Relaxed structures from a DFT study of these cases:
- the reaction Zr(acac)3* + Hacac(g) → Zr(acac)4* + H* (on O) at a top Zr atom (originally bonded to 6 O) on bare monoclinic ZrO2(-111)
- a top Zr atom (originally bonded to 6 O) carrying 3 acac (the surface has 3 H on its O atoms) on bare monoclinic ZrO2(-111)
- a top Zr atom (originally bonded to 6 O) carrying 4 acac (the surface has 4 H on its O atoms) on bare monoclinic ZrO2(-111)
- the etch reaction ZrO2(s) + 4 Hacac(g) → Zr(acac)4(g) + 2 H2O(g) of bulk ZrO2 (P21/c)
- the reaction Zr* + 4 Hacac(g) → Zr vacancy holding 4 H + Zr(acac)4(g) at a top Zr atom (originally bonded to 6 O) on bare monoclinic ZrO2(-111)
- the reaction Zr(acac)4* + 4 H* (on O) → Zr vacancy holding 4 H + Zr(acac)4(g) at a top Zr atom (originally bonded to 6 O) on bare monoclinic ZrO2(-111)

They can include metastable forms and reference structures, such as a clean host or a free molecule. Learned potentials proposed many of the starting structures, and made any amorphous part.

A slab (C20H32O80Zr36), relaxed in r2SCAN+rVV10 with the first 36 atoms held:
168
Lattice="11.9703 0 0 -4.9808 11.1149 0 0 0 27.5" pbc="T T F"
O 8.003 3.232 6
O 2.352 6.937 6
O -3.298 10.642 6
O 10.682 0.442 6.446
O 5.031 4.147 6.446
O -0.619 7.852 6.446
O 4.436 0.532 6.537
O -1.214 4.237 6.537
O 5.106 7.942 6.537
O 8.232 0.659 6.926
Zr 9.528 2.347 6.899
O 2.582 4.364 6.926
Zr 3.877 6.052 6.899
O -3.069 8.069 6.926
Zr -1.773 9.757 6.899
O 1.8 2.027 7.142
O 8.12 5.732 7.142
O 2.47 9.437 7.142
Zr 3.832 2.599 7.155
Zr -1.819 6.304 7.155
Zr 4.501 10.009 7.155
Zr 6.307 0.128 7.431
Zr 0.589 0.353 7.428
Zr 0.657 3.833 7.431
Zr 6.909 4.058 7.428
Zr 6.976 7.538 7.431
Zr 1.258 7.763 7.428
O 5.876 2.143 7.948
O 0.226 5.848 7.948
O 6.546 9.553 7.948
O -0.562 2.257 8.149
O 5.758 5.962 8.149
O 0.108 9.667 8.149
O 8.593 3.098 8.498
O 2.943 6.803 8.498
O -2.708 10.508 8.498
O 3.772 2.981 9.132
O -1.86 6.672 9.143
O 4.448 10.389 9.15
O 6.71 0.209 9.512
O 1.041 3.921 9.513
O 7.362 7.636 9.507
O 0.249 0.31 9.725
O 0.922 7.718 9.745
O 6.55 4.005 9.751
O 4.25 0.473 10.14
Zr 5.556 2.065 10.052
Zr -0.12 5.773 10.091
Zr 6.188 9.484 10.06
O -1.405 4.17 10.209
O 4.902 7.882 10.175
Zr -0.297 2.29 10.256
Zr 6.048 6.007 10.262
Zr 0.41 9.709 10.274
Zr 2.957 7.307 10.523
Zr -2.665 11.015 10.47
O 9.746 1.732 10.635
Zr 8.605 3.607 10.556
O 4.097 5.43 10.634
O -1.537 9.141 10.621
Zr 2.794 3.859 10.749
Zr 8.465 0.138 10.818
Zr -2.829 7.532 10.756
O 8.095 5.622 11.031
O 1.766 1.897 11.073
O 2.463 9.306 11.093
O 7.286 1.963 11.308
O 1.643 5.685 11.326
O -3.984 9.404 11.268
O 4.48 2.869 11.654
O -1.087 6.614 11.719
O 5.245 10.325 11.707
O -0.187 2.78 12.301
O 6.118 6.604 12.259
O 0.473 10.323 12.27
O -2.354 11.086 12.594
O 8.808 3.712 12.66
O 3.253 7.36 12.669
H -0.943 3.168 12.765
O -3.16 7.489 12.845
O 8.136 0.086 12.935
O 2.431 3.772 12.893
Zr 1.524 1.783 13.227
Zr 7.713 5.542 13.288
Zr 2.13 9.283 13.336
Zr -3.592 9.491 13.315
Zr 7.704 2.166 13.443
O 6.425 3.934 13.401
Zr 2.06 5.804 13.451
O 0.862 7.615 13.481
O 0.305 0.191 13.64
Zr 4.489 3.323 13.615
Zr -1.122 7.124 13.752
Zr 5.251 10.629 13.771
Zr 5.138 7.242 13.86
O 6.503 8.911 13.885
Zr -0.481 11.02 13.855
O 5.765 1.6 13.964
O 4.001 5.36 14.146
O 9.671 1.518 14.173
O 0.184 5.207 14.224
O -1.719 9.141 14.222
O 3.284 1.705 14.334
O 3.984 9.105 14.369
O -2.535 5.777 14.505
H 10.27 2.096 14.66
O 6.59 6.295 14.79
O 0.998 10.075 14.79
O 0.425 2.651 14.915
H 9.611 5.164 15.242
O 8.032 3.031 15.485
H 0.26 1.97 15.594
O 1.916 6.178 15.817
O -0.624 7.072 16.044
O 5.881 11.012 15.99
Zr 0.344 4.437 16.065
H 6.732 0.933 16.244
H 5.11 4.298 16.24
H 6.653 8.572 16.19
H 4.647 2.571 16.359
O 2.377 3.708 16.387
H 3.934 8.385 16.448
H 4.286 6.63 16.542
O -1.686 4.522 16.628
C 2.2 7.161 16.603
C 8.031 2.607 16.665
H -1.931 9.09 16.731
H 8.362 0.551 16.787
C -0.114 7.972 16.778
C 7.514 1.231 16.945
C 4.671 3.526 16.893
C 3.645 7.436 16.907
C 6.463 10.562 17.017
C 3.275 3.942 17.249
C 1.241 7.991 17.154
C 6.689 9.073 17.154
O -0.174 2.454 17.302
C -1.007 9.058 17.304
H -0.502 10.025 17.264
H 7.646 8.866 17.636
C 8.523 3.402 17.738
C 9.511 4.358 17.664
H 5.32 3.443 17.764
H 5.913 8.646 17.794
H 1.582 8.812 17.773
H 7.185 1.113 17.978
H 3.791 7.529 17.985
C -0.087 0.23 18.11
O 0.761 5.088 18.098
C 0.02 1.622 18.235
H -1.238 8.848 18.354
C 3.038 4.59 18.471
H -2.421 6.297 18.461
H 8.108 3.209 18.72
C 1.802 5.127 18.829
C -2.223 5.28 18.816
H -4.738 10.775 18.971
H -1.178 5.257 19.121
H 3.869 4.712 19.152
H 1.45 2.578 19.507
C 0.438 2.172 19.578
H 9.088 5.061 19.654
H -0.225 3 19.84
H 1.273 6.828 19.974
C 1.636 5.813 20.152
H 0.411 1.419 20.364
H 0.87 5.293 20.732
H 2.56 5.846 20.727

A slab (C20H32O80Zr36), relaxed in r2SCAN+rVV10 with the first 36 atoms held:
168
Lattice="11.9703 0 0 -4.9808 11.1149 0 0 0 27.5" pbc="T T F"
O 8.003 3.232 6
O 2.352 6.937 6
O -3.298 10.642 6
O 10.682 0.442 6.446
O 5.031 4.147 6.446
O -0.619 7.852 6.446
O 4.436 0.532 6.537
O -1.214 4.237 6.537
O 5.106 7.942 6.537
O 8.232 0.659 6.926
Zr 9.528 2.347 6.899
O 2.582 4.364 6.926
Zr 3.877 6.052 6.899
O -3.069 8.069 6.926
Zr -1.773 9.757 6.899
O 1.8 2.027 7.142
O 8.12 5.732 7.142
O 2.47 9.437 7.142
Zr 3.832 2.599 7.155
Zr -1.819 6.304 7.155
Zr 4.501 10.009 7.155
Zr 6.307 0.128 7.431
Zr 0.589 0.353 7.428
Zr 0.657 3.833 7.431
Zr 6.909 4.058 7.428
Zr 6.976 7.538 7.431
Zr 1.258 7.763 7.428
O 5.876 2.143 7.948
O 0.226 5.848 7.948
O 6.546 9.553 7.948
O -0.562 2.257 8.149
O 5.758 5.962 8.149
O 0.108 9.667 8.149
O 8.593 3.098 8.498
O 2.943 6.803 8.498
O -2.708 10.508 8.498
O 3.772 2.981 9.132
O -1.86 6.672 9.144
O 4.448 10.389 9.15
O 6.711 0.209 9.511
O 1.041 3.92 9.514
O 7.362 7.635 9.507
O 0.248 0.31 9.725
O 0.922 7.718 9.746
O 6.55 4.005 9.751
O 4.251 0.473 10.141
Zr 5.556 2.066 10.051
Zr -0.121 5.774 10.093
Zr 6.188 9.483 10.06
O -1.404 4.17 10.21
O 4.902 7.882 10.176
Zr -0.297 2.29 10.256
Zr 6.048 6.007 10.261
Zr 0.41 9.708 10.274
Zr 2.957 7.307 10.523
Zr -2.665 11.014 10.47
O 9.745 1.732 10.635
Zr 8.605 3.607 10.556
O 4.096 5.43 10.633
O -1.537 9.141 10.621
Zr 2.794 3.859 10.749
Zr 8.465 0.138 10.818
Zr -2.827 7.531 10.758
O 8.095 5.622 11.032
O 1.766 1.896 11.072
O 2.464 9.306 11.093
O 7.286 1.963 11.308
O 1.643 5.684 11.327
O -3.983 9.403 11.268
O 4.481 2.87 11.654
O -1.088 6.613 11.722
O 5.245 10.326 11.706
O -0.186 2.78 12.301
O 6.118 6.601 12.26
O 0.474 10.322 12.27
O -2.354 11.087 12.593
O 8.808 3.713 12.661
O 3.252 7.359 12.669
H -0.942 3.168 12.764
O -3.16 7.488 12.848
O 8.136 0.085 12.936
O 2.43 3.771 12.892
Zr 1.525 1.782 13.226
Zr 7.713 5.543 13.289
Zr 2.129 9.281 13.336
Zr -3.595 9.492 13.313
Zr 7.706 2.166 13.443
O 6.426 3.934 13.407
Zr 2.058 5.803 13.451
O 0.861 7.613 13.479
O 0.306 0.19 13.642
Zr 4.49 3.323 13.615
Zr -1.123 7.126 13.76
Zr 5.249 10.628 13.769
Zr 5.137 7.242 13.859
O 6.5 8.911 13.88
Zr -0.48 11.022 13.854
O 5.766 1.6 13.961
O 3.999 5.36 14.146
O 9.675 1.519 14.166
O 0.187 5.204 14.234
O -1.722 9.143 14.222
O 3.284 1.706 14.334
O 3.983 9.105 14.369
O -2.534 5.773 14.508
H 10.279 2.098 14.648
O 6.589 6.297 14.791
O 0.995 10.072 14.79
O 0.427 2.646 14.917
H 9.611 5.16 15.245
O 8.035 3.022 15.487
H 0.258 1.96 15.59
O 1.917 6.182 15.822
O -0.626 7.09 16.041
O 5.879 11.013 15.99
Zr 0.349 4.428 16.071
H 6.768 0.895 16.22
H 5.116 4.305 16.235
H 6.634 8.568 16.172
H 4.659 2.577 16.361
O 2.383 3.706 16.391
H 4.289 6.641 16.54
H 3.932 8.397 16.458
O -1.682 4.52 16.636
C 2.202 7.166 16.606
H -1.732 9.326 16.557
C 8.048 2.581 16.661
H 8.393 0.527 16.793
C -0.114 7.978 16.791
C 7.537 1.201 16.932
C 4.68 3.534 16.891
C 3.646 7.443 16.91
C 6.477 10.559 17.006
C 6.708 9.07 17.134
C 3.284 3.947 17.25
C 1.242 7.997 17.158
O -0.171 2.455 17.31
C -1.025 9.038 17.335
H 7.686 8.865 17.572
C 8.547 3.362 17.742
C 9.526 4.325 17.676
H -0.476 9.906 17.698
H 5.332 3.457 17.761
H 5.962 8.643 17.808
H 1.585 8.812 17.782
H 7.192 1.084 17.96
H 3.791 7.529 17.989
C -0.056 0.222 18.095
O 0.768 5.088 18.099
C 0.052 1.614 18.229
H -1.597 8.611 18.166
C 3.048 4.599 18.47
H -2.414 6.245 18.519
H 8.148 3.144 18.725
C 1.811 5.134 18.828
C -2.203 5.222 18.847
H -4.688 10.763 18.945
H 3.878 4.727 19.149
H -1.155 5.201 19.14
H 1.508 2.57 19.471
C 0.503 2.151 19.567
H 9.12 4.976 19.686
H -0.16 2.968 19.86
H 1.262 6.831 19.97
C 1.646 5.824 20.149
H 0.508 1.388 20.343
H 0.896 5.293 20.74
H 2.575 5.877 20.714

A slab (C20H32O80Zr36), relaxed in r2SCAN+rVV10 with the first 36 atoms held:
168
Lattice="11.9703 0 0 -4.9808 11.1149 0 0 0 27.5" pbc="T T F"
O 8.003 3.232 6
O 2.352 6.937 6
O -3.298 10.642 6
O 10.682 0.442 6.446
O 5.031 4.147 6.446
O -0.619 7.852 6.446
O 4.436 0.532 6.537
O -1.214 4.237 6.537
O 5.106 7.942 6.537
O 8.232 0.659 6.926
Zr 9.528 2.347 6.899
O 2.582 4.364 6.926
Zr 3.877 6.052 6.899
O -3.069 8.069 6.926
Zr -1.773 9.757 6.899
O 1.8 2.027 7.142
O 8.12 5.732 7.142
O 2.47 9.437 7.142
Zr 3.832 2.599 7.155
Zr -1.819 6.304 7.155
Zr 4.501 10.009 7.155
Zr 6.307 0.128 7.431
Zr 0.589 0.353 7.428
Zr 0.657 3.833 7.431
Zr 6.909 4.058 7.428
Zr 6.976 7.538 7.431
Zr 1.258 7.763 7.428
O 5.876 2.143 7.948
O 0.226 5.848 7.948
O 6.546 9.553 7.948
O -0.562 2.257 8.149
O 5.758 5.962 8.149
O 0.108 9.667 8.149
O 8.593 3.098 8.498
O 2.943 6.803 8.498
O -2.708 10.508 8.498
O 3.763 2.964 9.145
O -1.873 6.661 9.13
O 4.432 10.374 9.142
O 6.694 0.195 9.518
O 1.056 3.913 9.511
O 7.348 7.609 9.51
O 0.256 0.327 9.721
O 0.919 7.702 9.74
O 6.576 4.014 9.755
Zr 5.535 2.081 10.112
Zr -0.112 5.755 10.063
Zr 6.195 9.494 10.064
O 4.253 0.47 10.245
O -1.397 4.165 10.214
Zr -0.274 2.301 10.257
Zr 6.058 5.983 10.283
O 4.927 7.876 10.27
Zr 0.407 9.702 10.261
Zr 8.613 3.562 10.539
Zr 2.953 7.287 10.492
Zr -2.694 10.991 10.497
O 9.757 1.72 10.612
O 4.087 5.45 10.587
O -1.564 9.139 10.57
Zr -2.868 7.581 10.725
Zr 8.441 0.142 10.802
Zr 2.855 3.829 10.802
O 1.782 1.901 11.118
O 8.168 5.592 11.078
O 2.46 9.284 11.093
O 7.305 1.954 11.325
O -4.023 9.427 11.267
O 1.64 5.644 11.364
O -1.099 6.665 11.644
O 4.551 2.99 11.673
O 5.212 10.358 11.668
O -0.189 2.789 12.304
O 6.14 6.373 12.32
O 0.407 10.107 12.289
O 3.26 7.312 12.632
O -2.43 11.039 12.633
O 8.827 3.631 12.672
H -0.995 3.015 12.793
O -3.255 7.544 12.815
O 8.109 0.039 12.942
O 2.494 3.756 13.021
Zr 1.512 1.76 13.255
Zr 7.979 5.45 13.271
Zr 2.07 9.213 13.337
Zr 2.205 5.751 13.477
Zr -3.648 9.522 13.514
Zr 7.743 2.096 13.586
Zr -1.218 7.226 13.573
O 0.201 0.221 13.679
O 5.725 1.511 13.663
Zr 5.114 7.274 13.742
O 0.868 7.356 13.69
Zr 5.146 10.629 13.695
O 6.391 8.879 13.752
Zr -0.512 10.986 13.841
Zr 4.562 3.243 13.917
O 6.635 3.89 13.899
O -1.64 9.128 14.136
O 9.792 1.514 14.276
O 3.269 1.602 14.347
O 4.06 5.522 14.268
O -2.249 5.771 14.337
O 3.922 9.045 14.304
O 0.421 2.725 14.849
O 0.974 9.999 14.784
O 6.703 6.351 14.915
H 0.785 3.523 15.277
H 6.375 5.513 15.274
O 1.362 5.306 15.483
O 7.484 1.494 15.675
O -3.704 9.528 15.696
O 4.471 3.395 15.938
Zr 10.785 1.988 15.99
H 3.014 7.184 15.96
O 9.256 3.446 16.051
H 1.517 8.103 16.086
O 5.329 10.877 16.086
H 6.396 8.468 16.234
H 4.653 4.261 16.31
H -2.283 7.555 16.304
H 4.643 8.255 16.354
C 1.346 6.016 16.557
C 2.107 7.304 16.552
C -2.81 9.615 16.602
H 8.123 5.979 16.709
H -0.915 8.628 16.699
O 0.526 0.929 16.825
C 6.977 1.899 16.756
C 8.397 3.894 16.902
C -1.965 8.404 16.906
C 5.528 8.63 16.871
H 4.992 1.297 17.002
O -0.27 3.648 17.121
C 5.33 10.087 17.103
H 1.185 11.088 17.142
H 2.595 2.733 17.297
C 7.312 3.146 17.326
C -2.549 10.772 17.337
C 1.667 0.839 17.36
C 5.968 1.01 17.411
C 8.602 5.286 17.409
H -2.31 5.537 17.421
H 2.379 7.624 17.558
C 0.668 5.693 17.732
H 5.645 8.088 17.808
O 9.965 1.707 17.983
C -0.104 4.546 17.978
H -2.044 8.139 17.964
H -1.681 10.744 17.984
C 2.236 2.033 18.063
H 6.698 3.524 18.133
H 8.156 5.428 18.394
C 5.107 10.515 18.41
H 5.933 1.151 18.493
H 0.764 6.402 18.544
H 3.084 1.768 18.691
H 1.467 2.529 18.652
C 9.845 0.724 18.773
H 5.052 9.757 19.178
H -1.666 3.845 19.253
C -0.71 4.359 19.345
H -0.049 3.716 19.936
H -0.827 5.304 19.875
H 8.514 1.681 20.118
C 9.41 1.058 20.17
H 10.186 1.656 20.654
H 9.212 0.173 20.771

A slab (C20H32O80Zr36), relaxed in r2SCAN+rVV10 with the first 36 atoms held:
168
Lattice="11.9703 0 0 -4.9808 11.1149 0 0 0 27.5" pbc="T T F"
O 8.003 3.232 6
O 2.352 6.937 6
O -3.298 10.642 6
O 10.682 0.442 6.446
O 5.031 4.147 6.446
O -0.619 7.852 6.446
O 4.436 0.532 6.537
O -1.214 4.237 6.537
O 5.106 7.942 6.537
O 8.232 0.659 6.926
Zr 9.528 2.347 6.899
O 2.582 4.364 6.926
Zr 3.877 6.052 6.899
O -3.069 8.069 6.926
Zr -1.773 9.757 6.899
O 1.8 2.027 7.142
O 8.12 5.732 7.142
O 2.47 9.437 7.142
Zr 3.832 2.599 7.155
Zr -1.819 6.304 7.155
Zr 4.501 10.009 7.155
Zr 6.307 0.128 7.431
Zr 0.589 0.353 7.428
Zr 0.657 3.833 7.431
Zr 6.909 4.058 7.428
Zr 6.976 7.538 7.431
Zr 1.258 7.763 7.428
O 5.876 2.143 7.948
O 0.226 5.848 7.948
O 6.546 9.553 7.948
O -0.562 2.257 8.149
O 5.758 5.962 8.149
O 0.108 9.667 8.149
O 8.593 3.098 8.498
O 2.943 6.803 8.498
O -2.708 10.508 8.498
O 3.765 2.953 9.147
O -1.87 6.673 9.13
O 4.427 10.383 9.138
O 6.693 0.193 9.528
O 1.059 3.922 9.506
O 7.348 7.605 9.508
O 0.243 0.323 9.718
O 0.922 7.706 9.737
O 6.582 4.018 9.757
Zr 5.542 2.082 10.115
Zr -0.113 5.757 10.066
Zr 6.19 9.491 10.061
O -1.405 4.173 10.183
O 4.259 0.467 10.275
Zr -0.265 2.308 10.255
Zr 6.06 5.985 10.286
O 4.922 7.865 10.253
Zr 0.392 9.704 10.265
Zr 8.616 3.573 10.542
Zr 2.958 7.26 10.475
Zr -2.712 11.005 10.501
O 9.77 1.725 10.639
O 4.089 5.44 10.588
O -1.566 9.145 10.564
Zr -2.866 7.587 10.723
Zr 8.447 0.162 10.802
Zr 2.845 3.814 10.807
O 1.763 1.906 11.1
O 8.175 5.602 11.085
O 2.46 9.272 11.097
O 7.317 1.966 11.337
O -4.022 9.425 11.251
O 1.642 5.651 11.361
O 4.562 2.98 11.672
O -1.088 6.676 11.653
O 5.165 10.31 11.655
O -0.157 2.934 12.27
O 6.155 6.399 12.321
O 0.397 10.037 12.326
O 3.265 7.322 12.625
O -2.404 11.033 12.625
H -0.971 3.172 12.741
O 8.836 3.657 12.672
O -3.232 7.572 12.822
O 8.082 0.023 12.941
O 2.515 3.764 12.997
Zr 2.143 9.149 13.221
Zr 1.435 1.821 13.312
Zr 7.998 5.463 13.278
O 0.161 0.177 13.447
Zr 2.204 5.735 13.492
Zr -3.652 9.538 13.506
Zr 7.773 2.12 13.624
Zr -1.195 7.26 13.58
O 5.739 1.477 13.666
O 0.903 7.429 13.683
Zr 5.15 10.642 13.679
Zr 5.121 7.278 13.75
O 6.395 8.87 13.788
Zr -0.587 11.034 13.779
Zr 4.565 3.245 13.899
O 6.627 3.891 13.882
O 9.769 1.503 14.199
O 4.071 5.5 14.223
O -1.612 9.159 14.189
O 3.269 1.613 14.319
O -2.232 5.81 14.337
O 3.901 9.042 14.315
O 0.4 2.555 14.812
O 6.682 6.34 14.923
O 1.046 10.075 14.875
H 6.315 5.495 15.225
H 1.598 10.784 15.275
O 1.376 5.412 15.443
O -3.723 9.831 15.647
O 7.36 1.2 15.72
O 8.916 3.363 15.704
Zr 10.833 2.123 15.882
O 4.586 3.297 15.92
O 5.434 10.959 16.021
H 2.51 7.755 16.055
H 6.478 8.557 16.24
H -2.641 7.686 16.347
H 5.261 3.773 16.41
H 4.731 8.339 16.362
H 3.586 6.416 16.488
C 1.546 5.926 16.6
C 8.218 3.769 16.709
H 7.893 5.855 16.7
C -2.934 9.789 16.656
C 6.914 1.689 16.803
C 2.653 6.923 16.752
H -1.167 8.577 16.768
O -0.611 3.959 16.874
C 5.611 8.734 16.873
O 0.497 1.201 17.038
C -2.239 8.486 16.965
H 5.012 0.841 17.121
H 9.526 5.401 17.11
C 5.399 10.197 17.061
H 2.931 2.681 17.276
C 7.222 2.98 17.269
C 8.487 5.13 17.266
C 1.655 1.022 17.489
C -2.663 10.882 17.469
C 5.994 0.82 17.606
H 1.371 10.904 17.601
C 0.811 5.6 17.742
H 2.729 7.322 17.762
H 5.723 8.218 17.825
O 9.917 1.835 17.889
C -0.161 4.596 17.859
H -2.36 8.225 18.019
C 2.385 2.182 18.091
H 6.724 3.328 18.165
H -1.847 10.761 18.172
H 8.203 5.201 18.316
C 5.107 10.649 18.345
H 1.698 2.902 18.531
H 5.875 1.175 18.628
C 9.787 0.86 18.678
H 1.094 6.112 18.652
H 3.123 1.862 18.827
H 5.035 9.903 19.124
H -1.755 4.185 19.223
C -0.668 4.248 19.235
H -0.307 3.248 19.492
H 8.361 1.786 19.945
H -0.332 4.956 19.99
C 9.264 1.182 20.05
H 9.049 0.292 20.638
H 9.996 1.795 20.582

A slab (C20H32O80Zr36), relaxed in r2SCAN+rVV10 with the first 36 atoms held:
168
Lattice="11.9703 0 0 -4.9808 11.1149 0 0 0 27.5" pbc="T T F"
O 8.003 3.232 6
O 2.352 6.937 6
O -3.298 10.642 6
O 10.682 0.442 6.446
O 5.031 4.147 6.446
O -0.619 7.852 6.446
O 4.436 0.532 6.537
O -1.214 4.237 6.537
O 5.106 7.942 6.537
O 8.232 0.659 6.926
Zr 9.528 2.347 6.899
O 2.582 4.364 6.926
Zr 3.877 6.052 6.899
O -3.069 8.069 6.926
Zr -1.773 9.757 6.899
O 1.8 2.027 7.142
O 8.12 5.732 7.142
O 2.47 9.437 7.142
Zr 3.832 2.599 7.155
Zr -1.819 6.304 7.155
Zr 4.501 10.009 7.155
Zr 6.307 0.128 7.431
Zr 0.589 0.353 7.428
Zr 0.657 3.833 7.431
Zr 6.909 4.058 7.428
Zr 6.976 7.538 7.431
Zr 1.258 7.763 7.428
O 5.876 2.143 7.948
O 0.226 5.848 7.948
O 6.546 9.553 7.948
O -0.562 2.257 8.149
O 5.758 5.962 8.149
O 0.108 9.667 8.149
O 8.593 3.098 8.498
O 2.943 6.803 8.498
O -2.708 10.508 8.498
O 3.767 2.944 9.144
O -1.876 6.662 9.125
O 4.426 10.365 9.143
O 6.698 0.194 9.522
O 1.045 3.911 9.504
O 7.345 7.612 9.51
O 0.242 0.312 9.714
O 0.923 7.718 9.73
O 6.574 4.008 9.751
Zr 5.567 2.062 10.067
Zr -0.122 5.763 10.069
Zr 6.191 9.483 10.061
O -1.4 4.166 10.231
O 4.265 0.482 10.271
Zr -0.274 2.284 10.257
Zr 6.061 5.987 10.292
O 4.93 7.855 10.275
Zr 0.395 9.698 10.276
Zr 2.957 7.255 10.492
Zr -2.703 11.014 10.497
O 9.751 1.717 10.621
Zr 8.609 3.576 10.551
O 4.09 5.422 10.57
O -1.561 9.165 10.563
Zr -2.857 7.586 10.724
Zr 8.45 0.15 10.812
Zr 2.787 3.847 10.767
O 1.771 1.896 11.091
O 8.148 5.598 11.076
O 2.469 9.262 11.116
O 7.304 1.962 11.335
O 1.647 5.675 11.306
O -4.001 9.431 11.257
O 4.579 3.008 11.647
O -1.093 6.721 11.62
O 5.178 10.307 11.655
O -0.207 2.763 12.286
O 0.429 10.096 12.327
O 6.117 6.365 12.352
H -1 3.077 12.743
O 8.795 3.662 12.696
O 3.256 7.276 12.665
O -2.377 11.066 12.665
O -3.227 7.529 12.79
O 8.12 0.038 12.949
O 2.47 3.745 12.905
Zr 1.433 1.808 13.337
Zr 7.925 5.471 13.312
Zr 2.164 9.144 13.258
O 0.19 0.146 13.396
Zr 2.06 5.719 13.532
Zr -3.619 9.487 13.457
O 5.729 1.474 13.642
Zr 7.771 2.097 13.622
Zr 4.561 3.261 13.617
Zr -1.165 7.075 13.604
O 0.011 5.225 13.66
O 0.943 7.568 13.73
Zr 5.197 10.634 13.679
Zr 5.079 7.232 13.802
O 6.414 8.816 13.786
Zr -0.578 10.991 13.791
O 6.573 3.859 13.92
O 4.067 5.334 14.218
O -1.593 9.081 14.157
O 9.754 1.498 14.254
H -0.18 4.514 14.287
O 3.331 1.724 14.368
O 3.937 9.033 14.359
O -2.481 5.88 14.493
O 0.358 2.502 14.868
O 1.065 10.106 14.9
O 6.584 6.307 15.001
H 6.232 5.447 15.278
H 1.603 10.841 15.275
O 1.674 5.385 15.64
O -3.77 9.958 15.597
O 7.29 1.225 15.729
O 8.859 3.342 15.77
O 5.63 10.947 15.946
Zr 10.769 2.133 15.954
H 3.221 7.319 16.494
H -2.757 7.586 16.451
C -4.031 9.261 16.612
H 4.666 1.09 16.741
C 6.666 1.804 16.676
C 8.094 3.791 16.694
H 4.095 5.815 16.747
H 3.597 9.387 16.702
C 1.982 5.625 16.841
H 7.839 5.865 16.828
O -0.58 4.03 16.914
C 5.581 10.02 16.852
C 6.944 3.107 17.098
C 3.243 6.405 17.095
H 9.472 5.331 17.193
C -2.93 8.403 17.16
H -2.004 8.98 17.197
C 6.662 9.233 17.217
O 0.397 1.4 17.324
C 8.424 5.094 17.34
C 5.572 1.03 17.359
H 0.863 11.092 17.44
C 4.24 9.814 17.477
H 3.8 10.777 17.73
O 9.753 1.805 17.901
H 6.351 3.528 17.9
C -0.017 4.53 17.928
C 1.201 5.233 17.935
H 6.511 8.534 18.029
H 3.378 6.667 18.143
H -3.161 7.98 18.137
H 2.374 0.114 18.17
H 5.33 1.439 18.339
H 4.27 9.154 18.342
H 8.15 5.1 18.397
C 0.465 0.995 18.512
H 1.541 5.566 18.908
C 1.831 0.585 18.99
C 10.072 1.374 19.057
H -1.684 3.952 19.154
H 2.383 1.489 19.266
C -0.712 4.418 19.27
C 11.347 0.947 19.407
H 8.11 0.806 19.673
H -0.833 5.41 19.711
H -3.188 11.039 19.855
H -0.109 3.823 19.96
C 8.964 1.359 20.072
H 8.619 2.385 20.234
H 11.518 0.581 20.411
H 9.27 0.927 21.023
